Relaxed surfaces of Mg3Zn3Ga8 (Immm)

Miller indices refer to the conventional cell with roughly a = 4.3 Å, b = 10.2 Å, c = 11.8 Å. A slab's termination, or an adsorbate's site, needn't be the most stable one. Unless it was free, the lattice is the bulk crystal's, which may come from another functional.

A (123) slab (32 Ga, 12 Mg and 12 Zn atoms), relaxed in r2SCAN with the first 26 atoms held:
56
Lattice="8.0656 0 0 -4.0061 12.2176 0 0 0 23.3121" pbc="T T F"
Ga 1.178 2.887 9.922
Ga 5.082 1.476 10.041
Zn 6.702 3.651 10.036
Mg 0.436 8.385 10.154
Mg 0.102 0.136 10.415
Ga 0.666 5.42 10.366
Zn -1.901 6.245 10.415
Ga 3.598 7.07 10.464
Mg 3.828 4.105 10.676
Zn -2.438 8.838 10.794
Ga -0.819 11.014 10.789
Ga 3.086 9.603 10.908
Ga 2.73 1.347 11.187
Ga 6.58 2.014 12.125
Ga 2.218 5.975 12.404
Ga 6.123 4.564 12.523
Zn -0.323 6.74 12.518
Mg 1.476 11.473 12.636
Ga 1.706 8.508 12.848
Mg 1.143 3.225 12.897
Zn -0.861 9.333 12.897
Ga 4.638 10.159 12.946
Mg 4.869 7.194 13.158
Ga 4.228 1.885 13.271
Zn -1.398 11.927 13.276
Ga 0.067 0.474 13.39
Ga 0.392 8.195 7.238
Ga 0.076 10.693 7.445
Zn 5.353 0.684 7.48
Ga 3.663 11.82 7.641
Mg -0.695 5.287 7.738
Ga -0.373 2.305 7.753
Ga 2.525 3.957 7.824
Zn 5.069 3.225 7.97
Mg 2.55 1.042 8.113
Mg 3.216 8.966 8.088
Zn 4.518 5.776 8.229
Ga -1.99 7.864 8.203
Ga 1.937 6.441 8.257
Ga -2.341 10.479 8.521
Ga 1.567 11.154 9.61
Ga 3.737 4.424 13.702
Ga -0.42 5.1 14.791
Ga -0.771 7.714 15.109
Ga 3.367 9.137 15.055
Zn 0.786 9.802 15.083
Mg 6.76 2.319 15.2
Mg 2.088 6.612 15.224
Zn 4.241 0.136 15.342
Ga 2.779 11.622 15.489
Ga 1.618 1.056 15.559
Mg -2.066 10.291 15.574
Ga 1.641 3.758 15.671
Zn 3.957 2.677 15.832
Ga 5.228 4.886 15.868
Ga 4.912 7.383 16.074

A (123) slab (32 Ga, 12 Mg and 12 Zn atoms), relaxed in r2SCAN with the first 28 atoms held:
56
Lattice="8.0656 0 0 -4.0061 12.2176 0 0 0 23.3121" pbc="T T F"
Ga 0.392 8.195 5.988
Zn 5.353 0.684 6.23
Ga 0.076 10.693 6.195
Ga 3.663 11.82 6.391
Ga -0.373 2.305 6.503
Mg -0.695 5.287 6.488
Ga 2.525 3.957 6.574
Zn 5.069 3.225 6.72
Mg 3.216 8.966 6.838
Mg 2.55 1.042 6.863
Zn 4.518 5.776 6.979
Ga 1.937 6.441 7.007
Ga -1.99 7.864 6.953
Ga -2.341 10.479 7.271
Ga 1.567 11.154 8.36
Ga 1.178 2.887 8.672
Ga 5.082 1.476 8.791
Zn 6.702 3.651 8.786
Mg 0.436 8.385 8.904
Ga 0.666 5.42 9.116
Mg 0.102 0.136 9.165
Zn -1.901 6.245 9.165
Ga 3.598 7.07 9.214
Mg 3.828 4.105 9.426
Zn -2.438 8.838 9.544
Ga -0.819 11.014 9.539
Ga 3.086 9.603 9.658
Ga 2.73 1.347 9.937
Ga 6.578 2.015 10.907
Ga 2.243 6.041 11.112
Ga 6.144 4.554 11.438
Zn -0.303 6.683 11.35
Mg 1.531 11.468 11.377
Mg 1.028 3.336 11.509
Zn -0.837 9.305 11.606
Ga 1.748 8.546 11.684
Ga 4.577 10.172 11.721
Mg 4.951 7.208 11.934
Ga 4.181 1.904 12.014
Zn -1.392 11.941 11.996
Ga 0.157 0.511 12.15
Ga 3.675 4.426 12.448
Ga -0.399 5.115 13.667
Zn 0.791 9.837 13.846
Mg 6.747 2.308 13.927
Ga -0.735 7.738 13.892
Ga 3.38 9.126 13.866
Mg 2.15 6.566 13.951
Zn 4.274 0.145 14.067
Ga 2.821 11.624 14.239
Ga 1.631 3.675 14.314
Mg -2.044 10.293 14.308
Ga 1.658 1.006 14.351
Zn 3.962 2.671 14.599
Ga 5.218 4.874 14.628
Ga 4.946 7.377 14.845

A (123) slab with H added as an adsorbate (32 Ga, 1 H, 12 Mg and 12 Zn atoms), relaxed in r2SCAN with the first 28 atoms held:
57
Lattice="8.0656 0 0 -4.0061 12.2176 0 0 0 23.3121" pbc="T T F"
Ga 0.392 8.195 5.988
Zn 5.353 0.684 6.23
Ga 0.076 10.693 6.195
Ga 3.663 11.82 6.391
Ga -0.373 2.305 6.503
Mg -0.695 5.287 6.488
Ga 2.525 3.957 6.574
Zn 5.069 3.225 6.72
Mg 3.216 8.966 6.838
Mg 2.55 1.042 6.863
Zn 4.518 5.776 6.979
Ga 1.937 6.441 7.007
Ga -1.99 7.864 6.953
Ga -2.341 10.479 7.271
Ga 1.567 11.154 8.36
Ga 1.178 2.887 8.672
Ga 5.082 1.476 8.791
Zn 6.702 3.651 8.786
Mg 0.436 8.385 8.904
Ga 0.666 5.42 9.116
Mg 0.102 0.136 9.165
Zn -1.901 6.245 9.165
Ga 3.598 7.07 9.214
Mg 3.828 4.105 9.426
Zn -2.438 8.838 9.544
Ga -0.819 11.014 9.539
Ga 3.086 9.603 9.658
Ga 2.73 1.347 9.937
Ga 6.566 2.049 10.915
Ga 2.248 6.055 11.115
Zn -0.292 6.703 11.382
Mg 1.531 11.474 11.358
Mg 0.999 3.352 11.482
Ga 6.11 4.604 11.45
Zn -0.815 9.307 11.597
Ga 1.808 8.564 11.719
Ga 4.564 10.169 11.716
Ga 4.186 1.867 12.001
Mg 4.965 7.263 12.043
Zn -1.412 11.956 11.976
Ga 0.153 0.523 12.108
Ga 3.625 4.345 12.357
Ga -0.32 5.137 13.628
Zn 0.827 9.859 13.849
Mg 6.78 2.333 13.912
Ga -0.679 7.763 13.892
Ga 3.417 9.122 13.886
Zn 4.277 0.157 14.047
Mg 2.22 6.528 13.974
Ga 2.85 11.628 14.189
Ga 1.651 0.991 14.346
Ga 1.621 3.621 14.299
Mg -1.999 10.31 14.254
Ga 5.237 4.92 14.391
Zn 3.988 2.701 14.556
Ga 4.999 7.395 14.975
H 5.054 7.636 16.514

A (123) slab with H added as an adsorbate (32 Ga, 1 H, 12 Mg and 12 Zn atoms), relaxed in r2SCAN with the first 28 atoms held:
57
Lattice="8.0656 0 0 -4.0061 12.2176 0 0 0 23.3121" pbc="T T F"
Ga 0.392 8.195 5.988
Zn 5.353 0.684 6.23
Ga 0.076 10.693 6.195
Ga 3.663 11.82 6.391
Ga -0.373 2.305 6.503
Mg -0.695 5.287 6.488
Ga 2.525 3.957 6.574
Zn 5.069 3.225 6.72
Mg 3.216 8.966 6.838
Mg 2.55 1.042 6.863
Zn 4.518 5.776 6.979
Ga 1.937 6.441 7.007
Ga -1.99 7.864 6.953
Ga -2.341 10.479 7.271
Ga 1.567 11.154 8.36
Ga 1.178 2.887 8.672
Ga 5.082 1.476 8.791
Zn 6.702 3.651 8.786
Mg 0.436 8.385 8.904
Ga 0.666 5.42 9.116
Mg 0.102 0.136 9.165
Zn -1.901 6.245 9.165
Ga 3.598 7.07 9.214
Mg 3.828 4.105 9.426
Zn -2.438 8.838 9.544
Ga -0.819 11.014 9.539
Ga 3.086 9.603 9.658
Ga 2.73 1.347 9.937
Ga 6.619 1.969 10.911
Ga 2.253 6.01 11.122
Ga 6.174 4.49 11.428
Zn -0.274 6.646 11.381
Mg 1.445 11.476 11.377
Mg 1.089 3.145 11.592
Zn -0.816 9.297 11.603
Ga 1.751 8.55 11.679
Ga 4.597 10.109 11.682
Mg 4.985 7.151 11.906
Zn -1.573 11.996 11.911
Ga 4.22 1.899 11.998
Ga -0.049 0.389 12.356
Ga 3.711 4.42 12.465
Ga -0.383 5 13.63
Ga 3.389 9.083 13.847
Zn 4.058 0.034 13.926
Mg 2.075 6.571 13.947
Ga -0.784 7.638 13.896
Zn 0.731 9.722 13.859
Mg -2.075 10.245 14.218
Ga 1.685 1.066 14.306
Mg 6.852 2.176 14.3
Ga 2.571 11.509 14.259
Ga 1.697 3.699 14.377
Zn 4 2.577 14.56
Ga 5.284 4.774 14.649
Ga 4.903 7.27 14.826
H 6.773 0.258 15.545
